Relaxed structures: amorphous SiO2/HfO2 with an oxide layer of 50% Pr and 50% V

Each slab has the added oxide between SiO2 below and HfO2 above. Learned potentials melted, quenched and relaxed it. DFT then relaxed only its middle, for up to 12 steps.

A slab (Hf24O112Pr4Si24V4), relaxed in r2SCAN:
168
Lattice="10.5 0 0 0 10.5 0 0 0 30" pbc="T T F"
O 3.287 2.171 5.434
O 3.533 9.895 5.378
O 1.272 0.677 5.467
O 3.229 7.18 5.727
O 9.991 2.781 5.821
O 2.45 4.68 5.944
Si 2.821 0.724 5.981
O 5.011 3.895 6.121
O 9.232 0.253 6.17
Si 0.002 1.269 6.228
O 7.404 2.807 6.277
Si 3.462 3.5 6.34
Si 3.416 8.642 6.408
Si 2.376 6.126 6.638
Si 8.826 3.444 6.748
O 8.62 5.064 6.847
O 0.836 6.633 6.8
Si 6.089 3.212 7.125
O 1.993 8.897 7.204
O 4.726 8.61 7.341
O 7.237 9.408 7.295
O 6.768 6.92 7.541
Si 8.752 9.887 7.469
O 3.221 0.674 7.587
O 9.786 8.64 7.642
Si 0.744 7.982 7.731
O 0.48 1.343 7.787
O 5.498 1.942 7.947
O 3.233 3.182 7.94
Si 7.53 5.58 7.963
Si 6.188 8.374 7.959
O 6.457 4.384 8.176
O 3.021 6.167 8.153
O 9.069 2.975 8.29
Si 3.953 1.817 8.489
O 8.807 0.345 8.789
Si 9.789 1.639 8.847
O 1.15 7.489 9.271
Si 2.716 7.023 9.493
O 8.011 5.733 9.571
O 6.088 8.618 9.551
O 3.467 8.447 9.746
O 3.837 1.86 10.06
O 10.289 1.766 10.331
Si 4.825 8.831 10.544
O 3.392 6.06 10.629
Si 7.611 5.229 11.084
O 4.729 10.276 11.172
O 7.645 3.627 11.303
Si 4.341 1.293 11.482
O 6.03 5.577 11.469
Si 4.592 6.285 11.742
O 4.967 7.849 11.802
Si 10.045 1.293 11.871
O 5.7 1.983 11.998
O 8.754 5.795 12.148
O 8.429 1.363 12.206
Si 7.232 2.452 12.348
O 0.269 10.437 12.265
O 3.016 1.405 12.425
O 0.354 2.534 12.584
O 0.97 6.101 12.703
O 2.463 3.806 13.148
O 3.757 5.981 13.097
Si 1.845 2.327 13.171
Si 9.875 6.4 13.159
Si 2.292 5.366 13.436
O 9.408 7.949 13.41
Pr 1.807 9.633 13.822
O 7.122 2.937 13.908
O 4.248 9.619 13.928
O 7.192 9.778 14.187
O 1.642 1.506 14.534
O 9.988 5.776 14.708
V 8.767 9.098 14.668
O 5.619 7.474 14.756
V 5.58 9.13 14.783
O 2.137 5.547 15.053
O 1.077 7.902 15.069
O 9.976 10.265 15.071
V 6.007 2.845 15.33
O 4.883 1.564 15.434
O 5.096 4.212 15.363
Si 0.842 6.44 15.556
O 8.371 8.417 16.074
O 2.302 10.084 16.159
Hf 0.646 1.034 16.294
O 9.915 2.451 16.392
O 5.246 9.506 16.472
Pr 9.046 4.494 16.641
Pr 4.864 6.206 16.587
O 6.982 2.804 16.726
Hf 3.779 0.615 16.895
O 7.065 5.731 17.007
O 2.283 2.058 17.117
O 0.543 6.044 17.07
O 5.329 1.017 18.366
O 3.241 6.969 18.357
Pr 6.947 9.348 18.352
O 0.438 0.487 18.547
O 5.687 7.384 18.544
O 8.11 0.894 18.648
O 0.399 4.053 18.676
O 5.631 4.232 18.707
O 8.234 4.123 18.834
O 2.898 4.166 18.789
O 8.402 7.471 18.764
O 2.896 0.282 18.851
Hf 6.802 2.488 18.913
Hf 1.649 5.822 18.887
O 0.861 8.098 18.88
Hf 1.667 2.488 19.019
Hf 6.984 5.89 19.057
V 1.419 9.589 19.444
Hf 4.283 7.516 20.09
Hf 4.371 0.645 20.246
Hf 9.343 0.749 20.221
O 5.294 9.384 20.161
Hf 9.599 4.139 20.31
Hf 4.313 4.183 20.265
O 0.194 5.965 20.312
Hf 9.559 7.692 20.304
O 0.161 2.323 20.453
O 5.461 2.386 20.487
O 2.91 2.346 20.642
O 5.45 5.91 20.566
O 2.736 9.178 20.634
O 8.25 9.427 20.63
O 8.116 2.416 20.711
O 2.868 5.917 20.696
O 0.244 9.645 20.691
O 8.233 5.898 20.765
O 4.033 0.645 22.36
O 9.285 0.635 22.374
O 4.034 4.142 22.36
O 9.287 4.136 22.377
O 4.035 7.643 22.357
O 9.286 7.639 22.377
O 1.506 0.639 22.555
O 6.758 0.648 22.567
O 1.509 4.142 22.558
O 6.76 4.145 22.565
O 1.506 7.642 22.554
O 6.762 7.646 22.566
Hf 2.626 2.391 22.841
Hf 2.625 5.894 22.841
Hf 2.625 9.392 22.839
Hf 7.877 2.395 22.861
Hf 7.877 5.894 22.861
Hf 7.877 9.397 22.86
Hf 5.285 0.647 23.949
Hf 5.287 4.146 23.948
Hf 5.287 7.646 23.945
Hf 0.044 0.637 23.954
Hf 0.046 4.138 23.956
Hf 0.045 7.639 23.956
O 3.995 2.398 24.317
O 9.254 2.388 24.329
O 3.994 5.899 24.315
O 9.249 5.887 24.334
O 3.994 9.396 24.313
O 9.249 9.395 24.333
O 1.196 2.388 24.373
O 6.437 2.398 24.383
O 1.192 5.893 24.373
O 6.434 5.896 24.378
O 1.193 9.386 24.373
O 6.434 9.398 24.379

A slab (Hf24O112Pr4Si24V4), relaxed in r2SCAN:
168
Lattice="10.5 0 0 0 10.5 0 0 0 30" pbc="T T F"
O 6.418 1.572 5.446
O 4.098 6.416 5.447
O 6.151 4.342 5.472
O 1.29 6.825 5.491
O 8.534 3.008 5.619
O 9.166 7.465 5.591
O 7.341 9.453 5.753
O 0.769 2.7 6.018
Si 6.956 3.012 6.015
O 6.619 6.899 6.023
O 4.811 10.078 6.011
O 10.021 4.987 6.081
Si 5.498 5.743 6.079
Si 6.309 0.128 6.205
Si 10.364 6.546 6.221
Si 2.75 7.057 6.186
Si 7.791 7.989 6.306
Si 9.867 3.431 6.426
O 2.774 8.665 6.417
O 2.642 0.963 6.476
Si 3.431 10.082 6.84
Si 2.055 2.389 6.974
O 3.116 3.634 6.995
O 6.863 2.955 7.649
O 5.06 5.32 7.586
O 2.64 6.227 7.58
O 6.517 0.387 7.79
O 10.346 6.828 7.832
Si 3.524 4.917 7.939
O 8.091 8.083 7.914
O 9.66 3.035 8.001
O 3.594 10.123 8.446
O 1.585 2.335 8.532
Si 6.589 1.735 8.676
Si 9.029 7.041 8.753
O 8.13 5.674 8.927
Si 0.241 2.965 9.276
O 5.232 2.228 9.474
O 3.442 4.683 9.506
O 7.717 1.436 9.773
Si 3.116 9.45 9.893
O 10.278 4.414 9.959
O 9.496 7.934 9.991
O 2.321 7.988 10.044
Si 8.752 4.9 10.344
O 1.973 10.44 10.425
O 0.477 2.098 10.636
O 4.434 9.251 10.896
Si 4.769 2.544 11.015
O 7.966 3.642 11
Si 3.791 5.304 10.959
O 3.28 1.987 11.214
O 4.719 6.628 11.206
Si 1.78 1.299 11.274
Si 7.612 2.062 11.262
O 2.318 5.728 11.516
O 8.756 6.071 11.516
Si 1.912 7.315 11.504
Si 9.406 7.574 11.546
O 4.654 4.085 11.592
O 6.079 1.973 11.852
Si 4.458 8.039 12.037
O 8.592 1.102 12.119
O 0.425 7.502 12.088
O 8.614 8.788 12.286
O 2.906 8.016 12.581
O 1.453 1.006 12.786
Si 8.545 10.245 13.017
O 5.351 8.08 13.376
O 8.466 4.361 13.836
O 7.292 10.44 14.013
O 9.732 10.308 14.165
Pr 1.408 1.103 14.939
O 10.081 2.779 15.04
O 2.708 3.113 14.963
O 2.976 5.963 15.031
Pr 5.454 5.994 15.116
V 8.675 3.614 15.215
Pr 5.329 9.691 15.189
O 2.974 9.867 15.355
O 7.669 6.883 15.45
V 8.637 0.208 15.624
O 6.571 3.851 15.612
O 7.821 1.855 15.911
V 2.75 4.479 15.912
O 7.755 9.578 16.339
Pr 2.322 7.999 16.405
O 5.314 1.29 16.498
Si 6.4 2.498 16.486
V 8.87 6.578 16.538
O 10.244 7.582 16.479
O 4.826 7.785 16.452
O 10.048 0.485 16.586
O 9.207 4.821 16.577
O 4.304 4.505 16.751
O 1.408 4.562 16.917
O 6.419 2.902 18.084
O 1.08 2.332 18.248
O 8.37 6.822 18.17
O 3.155 6.646 18.311
O 0.999 9.439 18.287
O 3.612 9.629 18.311
O 9.074 2.522 18.4
Hf 10.471 4.088 18.4
O 5.908 6.066 18.446
O 6.097 9.578 18.373
Hf 4.899 0.757 18.622
O 3.824 2.542 18.579
O 8.931 9.638 18.644
Hf 10.226 0.775 18.707
O 0.419 6.11 18.703
Hf 4.922 7.87 18.657
Hf 4.917 4.325 18.762
Hf 10.16 7.966 18.863
O 6.42 1.008 19.948
Hf 2.317 2.468 19.913
Hf 7.698 2.684 19.892
Hf 2.113 6.131 19.949
Hf 2.335 9.553 19.94
O 1.21 4.185 20.015
Hf 7.434 6.118 19.964
Hf 7.457 9.646 19.952
O 8.934 4.488 20.123
O 1.159 0.755 20.189
O 6.392 4.292 20.203
O 6.381 7.867 20.174
O 3.663 4.543 20.316
O 1.118 7.918 20.32
O 3.712 0.757 20.366
O 8.934 0.946 20.407
O 8.887 7.794 20.447
O 3.714 7.934 20.398
O 2.541 2.635 22.044
O 7.79 2.635 22.047
O 2.541 6.138 22.044
O 7.79 6.136 22.046
O 2.541 9.635 22.044
O 7.791 9.634 22.046
O 5.07 2.635 22.242
O 10.318 2.633 22.246
O 5.07 6.134 22.241
O 10.319 6.132 22.244
O 5.069 9.635 22.241
O 10.319 9.633 22.243
Hf 3.958 0.886 22.528
Hf 9.208 0.881 22.531
Hf 3.958 4.385 22.527
Hf 9.206 4.382 22.532
Hf 3.957 7.884 22.526
Hf 9.206 7.882 22.532
Hf 1.294 2.632 23.631
Hf 6.543 2.633 23.632
Hf 1.294 6.131 23.631
Hf 6.543 6.134 23.631
Hf 1.295 9.631 23.63
Hf 6.542 9.634 23.631
O 2.591 0.884 24
O 7.84 0.883 24.004
O 2.589 4.384 23.999
O 7.839 4.385 24.005
O 2.59 7.885 24.002
O 7.84 7.885 24.006
O 0.149 0.881 24.056
O 5.398 0.885 24.053
O 0.149 4.382 24.059
O 5.398 4.386 24.055
O 0.15 7.882 24.056
O 5.399 7.885 24.053

A slab (Hf24O112Pr4Si24V4), relaxed in r2SCAN:
168
Lattice="10.5 0 0 0 10.5 0 0 0 30" pbc="T T F"
O 5.259 4.156 5.428
O 2.559 4.74 5.358
O 4.433 6.752 5.372
O 10.474 4.151 5.695
Si 4.066 5.213 5.806
O 2.59 8.597 5.805
O 5.955 1.586 5.913
O 5.133 9.379 5.868
O 7.864 3.404 6.106
O 10.284 9.016 6.083
Si 4.122 8.143 6.211
Si 6.244 3.152 6.292
Si 1.242 4.993 6.31
O 0.971 6.608 6.341
O 7.634 10.082 6.369
Si 6.064 0.06 6.526
Si 1.165 8.214 6.512
Si 9.262 3.897 6.77
Si 8.955 9.348 7.009
O 3.843 5.244 7.405
O 9.126 5.378 7.412
O 8.441 7.936 7.582
O 5.896 3.523 7.838
O 4.256 7.725 7.809
O 1.379 4.453 7.862
O 5.434 0.229 8.026
O 9.848 2.943 7.985
O 1.408 8.662 8.046
O 6.817 6.023 8.186
O 9.446 10.3 8.223
Si 8.358 6.497 8.262
Si 3.867 6.323 8.599
Si 6.134 4.733 8.9
Si 0.545 3.571 8.959
O 2.57 6.655 9.427
Si 1.617 7.96 9.485
Si 5.913 0.221 9.592
O 1.363 2.347 9.578
O 4.87 5.5 9.613
Si 8.823 0.176 9.676
O 7.35 9.942 9.716
O 7.176 4.07 9.922
O 8.581 6.434 9.882
O 0.284 7.31 10.045
O 6.036 1.734 10.115
O 8.593 1.734 10.076
O 10.491 4.578 10.088
Si 9.997 6.027 10.599
O 2.141 8.997 10.593
Si 7.314 2.623 10.658
O 5.089 9.93 10.779
O 9.697 9.976 10.837
O 3.255 1.189 10.961
Si 1.909 2.059 11.073
O 2.277 3.46 11.752
Si 4.188 0.28 11.901
O 0.788 1.286 11.935
Si 10.337 0.023 12.234
O 7.294 2.933 12.191
O 10.017 6.031 12.197
Si 2.143 8.756 12.216
Pr 6.857 8.178 12.402
O 2.414 7.221 12.594
O 0.737 9.304 12.828
O 3.337 9.705 12.75
O 5.071 1.118 12.953
O 5.012 7.21 12.994
O 7.496 5.801 13.095
O 9.123 0.385 13.213
V 2.495 3.797 13.49
O 3.832 5.037 13.515
Si 3.633 6.702 13.596
V 9.025 6.259 13.671
Pr 6.076 3.916 13.841
O 8.853 7.925 13.878
O 6.482 9.644 13.931
O 1.018 4.229 14.081
O 3.091 2.55 14.306
Si 5.8 0.519 14.359
Si 8.669 1.344 14.47
O 7.042 1.652 14.476
O 9.501 2.691 14.491
O 9.553 5.658 15.147
O 3.151 7.036 15.072
O 4.869 0.589 15.618
O 6.884 5.344 15.629
O 8.888 0.467 15.827
Hf 10.484 3.865 15.889
O 5.626 3.295 16.34
Pr 9.578 8.703 16.315
O 1.568 4.904 16.478
O 8.449 3.482 16.841
V 6.878 4.287 16.885
Hf 2.495 6.57 16.925
O 0.35 2.304 17.126
O 8.104 7.492 17.256
O 0.901 7.648 17.379
Pr 4.396 1.564 17.633
O 4.289 7.514 17.561
Hf 8.792 1.485 17.695
O 6.93 1.394 18.31
O 9.646 10.264 18.359
O 6.647 5.023 18.48
O 2.484 0.491 18.698
O 5.252 10.03 18.726
O 2.722 3.207 18.808
O 2.341 5.989 18.888
V 4.924 8.347 18.909
Hf 1.152 2.013 19.046
O 9.651 5.395 18.993
Hf 7.949 6.691 19.01
O 9.567 2.309 19.328
Hf 0.592 6.963 19.42
O 6.261 7.57 19.622
O 5.189 2.803 19.727
O 9.234 7.945 19.875
O 3.698 8.281 20.081
O 1.073 8.697 20.247
Hf 6.311 1.18 20.254
Hf 2.56 4.581 20.329
Hf 9.75 9.825 20.377
Hf 2.714 9.983 20.442
Hf 9.406 3.962 20.525
Hf 6.113 4.383 20.475
O 0.9 3.353 20.585
O 7.561 2.948 20.743
O 0.887 0.614 20.823
O 8.004 0.261 20.884
O 4.377 5.341 20.892
O 7.868 5.53 20.878
O 4.409 0.557 20.97
O 0.963 5.817 20.988
O 2.651 4.451 22.577
O 6.153 4.452 22.577
O 9.654 4.451 22.576
O 2.653 9.7 22.578
O 6.151 9.701 22.578
O 9.655 9.701 22.579
O 2.653 1.726 22.77
O 6.153 1.727 22.773
O 9.65 1.727 22.77
O 2.652 6.978 22.769
O 6.152 6.978 22.772
O 9.652 6.977 22.77
Hf 0.901 0.612 23.06
Hf 4.402 0.611 23.061
Hf 7.901 0.612 23.061
Hf 0.901 5.862 23.059
Hf 4.402 5.863 23.059
Hf 7.902 5.863 23.059
Hf 2.653 3.197 24.16
Hf 6.153 3.198 24.16
Hf 9.652 3.198 24.16
Hf 2.652 8.447 24.161
Hf 6.153 8.448 24.162
Hf 9.653 8.447 24.162
O 0.901 4.492 24.533
O 4.401 4.492 24.533
O 7.904 4.491 24.533
O 0.903 9.742 24.535
O 4.402 9.742 24.536
O 7.902 9.74 24.535
O 7.902 2.05 24.588
O 0.901 2.051 24.583
O 4.402 2.051 24.586
O 0.903 7.3 24.585
O 4.401 7.3 24.585
O 7.903 7.299 24.587

A slab (Hf24O112Pr4Si24V4), relaxed in r2SCAN:
168
Lattice="10.5 0 0 0 10.5 0 0 0 30" pbc="T T F"
O 8.712 0.802 5.456
O 3.571 0.845 5.623
O 0.924 1.578 5.57
O 3.072 6.178 5.611
O 9.361 3.34 5.698
O 2.744 3.464 5.711
O 8.337 8.736 5.897
O 6.132 10.405 5.854
Si 9.87 1.815 6.035
O 0.664 5.128 6.019
Si 2.43 1.911 6.14
O 8.807 6.131 6.107
O 4.128 8.732 6.081
Si 7.721 10.218 6.199
Si 2.249 4.91 6.26
Si 9.651 4.77 6.441
Si 4.583 10.281 6.381
Si 3.612 7.319 6.668
Si 8.448 7.494 6.937
O 4.711 6.505 7.546
O 9.931 1.533 7.639
O 7.008 7.413 7.631
O 2.352 7.602 7.677
O 2.51 1.845 7.767
O 7.852 10.403 7.812
O 2.392 4.998 7.885
O 4.439 0.126 7.984
O 9.295 4.494 8.014
O 9.434 7.773 8.215
O 7.606 2.42 8.308
O 6.715 4.896 8.396
Si 6.062 6.389 8.406
Si 8.604 1.15 8.493
Si 2.115 6.365 8.716
Si 3.667 1.329 8.785
Si 7.96 3.932 8.766
O 4.771 2.489 9.161
O 0.611 6.346 9.155
Si 9.915 7.264 9.635
O 5.686 6.918 9.899
O 9.105 0.842 9.973
O 2.788 5.979 10.148
O 3.374 0.683 10.281
O 8.297 3.854 10.344
O 8.988 6.266 10.496
O 10.318 8.5 10.542
Si 4.528 3.232 10.633
O 2.926 3.516 10.88
O 0.411 4.424 10.912
O 5.267 4.63 11.004
Si 1.983 4.822 11.074
Si 9.347 4.792 11.148
Si 5.346 6.219 11.316
Si 9.49 0.869 11.553
O 5.098 2.122 11.678
Si 4.161 0.736 11.76
O 0.348 0.028 11.899
Si 0.428 8.905 12
O 1.946 8.276 12.054
O 9.542 2.322 12.212
O 6.691 6.539 12.218
O 5.095 10.029 12.24
O 8.203 0.183 12.323
O 4.226 6.904 12.273
O 2.013 5.553 12.506
O 8.831 4.961 12.696
Si 2.665 7.024 12.812
O 3.037 1.179 12.863
Pr 6.978 9.022 13.141
O 10.027 8.317 13.195
Si 7.544 5.72 13.369
Pr 7.918 2.16 13.777
O 6.574 4.485 13.865
Si 2.912 1.956 14.261
O 1.616 2.924 14.399
O 7.926 6.833 14.43
O 2.421 7.13 14.386
O 4.196 2.962 14.523
O 7.354 0.015 14.961
O 9.434 3.32 15.073
V 5.533 3.866 15.247
Pr 10.275 7.197 15.191
O 2.835 0.796 15.396
V 0.47 3.267 15.731
O 6.598 2.819 15.846
O 5.127 5.006 16.41
O 9.074 8.882 16.368
O 0.791 4.822 16.502
Pr 3.166 6.814 16.53
O 3.968 8.998 16.469
V 7.67 9.758 16.524
O 0.564 1.916 16.702
O 1.178 8.126 16.735
V 3.663 0.114 16.777
O 6.483 8.603 16.834
O 5.058 1.043 16.884
O 7.692 0.21 17.996
O 2.558 0.26 18.148
O 7.189 3.231 18.536
O 1.997 6.483 18.535
O 9.934 6.617 18.537
O 4.607 6.671 18.534
O 1.988 3.246 18.576
O 4.707 3.203 18.647
O 7.15 6.549 18.579
Hf 0.668 8.27 18.642
O 9.96 3.195 18.685
O 10.342 10.175 18.679
Hf 0.792 1.549 18.807
Hf 5.976 1.548 18.785
Hf 5.939 8.241 18.82
Hf 0.734 4.864 18.907
Hf 6.011 4.874 18.917
O 5.051 10.095 18.862
O 2.252 8.564 19.917
O 7.502 8.592 20.02
Hf 8.78 10.228 20.049
Hf 3.315 3.179 20.113
Hf 8.546 3.153 20.104
Hf 3.302 6.658 20.142
Hf 8.586 6.667 20.07
Hf 3.452 10.232 20.112
O 7.46 1.333 20.237
O 2.19 1.382 20.336
O 2.159 4.919 20.439
O 7.425 4.898 20.404
O 9.991 1.445 20.535
O 4.742 1.479 20.527
O 4.714 4.982 20.527
O 9.951 4.974 20.544
O 9.958 8.374 20.524
O 4.708 8.297 20.584
O 3.569 3.169 22.213
O 8.823 3.187 22.212
O 3.574 6.658 22.219
O 8.826 6.686 22.211
O 3.568 10.181 22.222
O 8.82 10.175 22.22
O 0.846 3.18 22.414
O 6.098 3.178 22.4
O 0.853 6.681 22.411
O 6.099 6.674 22.402
O 0.847 10.177 22.427
O 6.093 10.179 22.416
Hf 4.977 1.429 22.703
Hf 10.234 1.43 22.705
Hf 4.978 4.924 22.697
Hf 10.233 4.933 22.698
Hf 4.985 8.424 22.7
Hf 10.233 8.427 22.71
Hf 2.317 3.176 23.801
Hf 7.562 3.182 23.793
Hf 2.317 6.672 23.803
Hf 7.567 6.678 23.793
Hf 2.318 10.176 23.81
Hf 7.565 10.18 23.801
O 1.167 1.43 24.235
O 3.608 1.429 24.179
O 6.415 1.435 24.226
O 8.853 1.436 24.167
O 1.164 4.93 24.231
O 3.607 4.915 24.173
O 6.412 4.929 24.222
O 8.854 4.936 24.163
O 1.169 8.422 24.24
O 3.609 8.419 24.167
O 6.418 8.425 24.224
O 8.857 8.428 24.176

A slab (Hf24O112Pr4Si24V4), relaxed in r2SCAN:
168
Lattice="10.5 0 0 0 10.5 0 0 0 30" pbc="T T F"
O 4.519 5.859 5.345
O 4.384 8.617 5.447
O 6.736 7.377 5.484
O 4.951 3.143 5.68
O 8.844 5.83 5.822
O 5.227 0.574 5.882
Si 5.155 7.275 5.868
O 8.979 3.137 6.021
O 2.621 10.382 6.134
O 0.638 4.596 6.279
Si 4.517 4.554 6.336
Si 8.043 7.101 6.419
Si 4.161 9.939 6.353
O 8.569 0.456 6.528
Si 9.541 4.578 6.538
O 9.036 8.365 6.481
O 1.422 2.11 6.589
Si 5.426 1.963 6.697
Si 8.461 1.982 7.043
O 3.075 4.313 7.03
Si 1.624 3.633 7.143
Si 1.598 0.597 7.17
O 6.899 2.22 7.262
Si 9.264 9.726 7.317
O 5.689 4.797 7.443
O 0.322 10.137 7.362
O 5.017 7.252 7.495
O 7.51 6.721 7.917
O 4.37 9.854 7.993
O 4.508 1.939 8.051
O 9.303 4.631 8.172
Si 6.006 6.187 8.215
O 9.339 2.092 8.424
O 2.257 0.732 8.648
O 1.1 3.578 8.696
Si 3.866 0.668 8.834
O 8.564 9.489 8.785
Si 10.008 3.449 9.056
O 5.784 5.806 9.741
O 4.234 0.673 10.367
Si 8.801 9.123 10.363
O 10.355 8.541 10.598
O 9.753 3.754 10.651
O 7.851 7.857 10.787
O 3.606 6.221 11.073
O 2.028 9.83 11.118
Si 5.142 5.686 11.182
O 8.489 10.305 11.372
Si 3.293 0.201 11.574
O 1.099 5.26 11.655
Si 0.96 8.814 11.725
O 4.975 4.239 11.936
Si 10.064 4.757 11.914
O 8.906 5.892 12.12
Si 2.395 6.086 12.139
O 6.174 6.44 12.159
Si 7.685 7.023 12.163
O 2.691 1.479 12.339
O 1.842 7.586 12.34
O 4.297 9.83 12.467
O 0.214 9.259 13.132
O 10.132 4.117 13.425
O 9.77 1.524 13.489
Si 4.472 4.312 13.48
O 3.144 5.382 13.476
O 7.663 7.911 13.534
Pr 8.418 10.284 13.604
Si 2.892 1.779 13.918
O 4.068 2.877 14.028
Si 4.427 9.736 14.072
Si 10.477 2.7 14.226
O 4.387 8.16 14.425
O 1.57 2.494 14.482
O 5.608 4.867 14.479
O 6 10.133 14.484
O 3.362 0.378 14.607
O 0.704 6.55 14.589
V 0.554 8.251 14.652
Hf 6.345 7.966 15.341
O 9.728 8.519 15.566
O 9.862 3.048 15.729
O 1.83 8.656 15.688
O 7.432 6.31 15.787
O 7.965 1.005 15.908
Pr 9.548 5.407 15.898
Pr 2.937 6.484 16.005
O 0.182 0.627 16.166
V 6.036 5.079 16.234
O 5.332 1.642 16.273
V 6.043 0.239 16.454
O 5.197 6.734 16.451
O 7.386 9.107 16.568
O 4.803 9.476 16.578
V 9.377 1.426 16.738
O 7.35 4.014 16.654
O 4.388 4.433 16.711
O 1.278 5.129 17.04
Pr 0.798 9.392 17.853
O 9.191 0.209 18.148
O 2.769 7.817 18.213
O 2.763 0.115 18.291
O 6.185 0.141 18.29
O 9.563 2.626 18.287
O 9.413 5.172 18.326
O 6.122 5.254 18.412
O 9.416 7.938 18.394
O 2.541 2.965 18.535
O 6.072 2.735 18.638
Hf 0.741 4.008 18.583
O 6.029 8.076 18.644
Hf 4.287 9.304 18.623
Hf 4.406 3.877 18.692
Hf 7.786 9.167 18.669
Hf 7.739 4.031 18.818
O 4.057 5.501 19.814
O 0.76 0.274 19.892
Hf 2.539 1.361 19.907
O 0.945 5.483 19.882
Hf 9.552 6.654 19.927
Hf 9.559 1.309 20.011
Hf 6.007 6.624 19.968
Hf 2.485 6.852 20.002
Hf 6.084 1.31 20.056
O 7.808 0.136 20.224
O 4.374 0.191 20.167
O 7.783 5.472 20.244
O 7.88 2.728 20.43
O 0.696 2.755 20.406
O 7.823 7.948 20.413
O 0.777 7.957 20.399
O 4.225 8.013 20.422
O 4.291 2.708 20.453
O 2.543 1.58 22.102
O 6.036 1.578 22.104
O 9.53 1.577 22.104
O 2.54 6.836 22.078
O 6.033 6.831 22.082
O 9.532 6.833 22.078
O 2.54 4.106 22.287
O 6.035 4.104 22.298
O 9.536 4.103 22.293
O 2.542 9.363 22.276
O 6.045 9.361 22.279
O 9.54 9.361 22.276
Hf 0.788 2.992 22.585
Hf 4.287 2.988 22.59
Hf 7.785 2.99 22.591
Hf 0.791 8.246 22.556
Hf 4.292 8.244 22.557
Hf 7.79 8.243 22.56
Hf 2.543 0.322 23.68
Hf 6.043 0.322 23.683
Hf 9.54 0.322 23.681
Hf 2.539 5.584 23.666
Hf 6.036 5.584 23.674
Hf 9.537 5.584 23.669
O 0.787 6.876 24.028
O 4.285 6.876 24.035
O 7.785 6.877 24.036
O 0.789 1.617 24.055
O 4.289 1.616 24.064
O 7.785 1.618 24.065
O 0.79 4.436 24.102
O 4.284 4.434 24.11
O 7.788 4.437 24.108
O 0.792 9.674 24.094
O 4.293 9.672 24.094
O 7.794 9.673 24.099
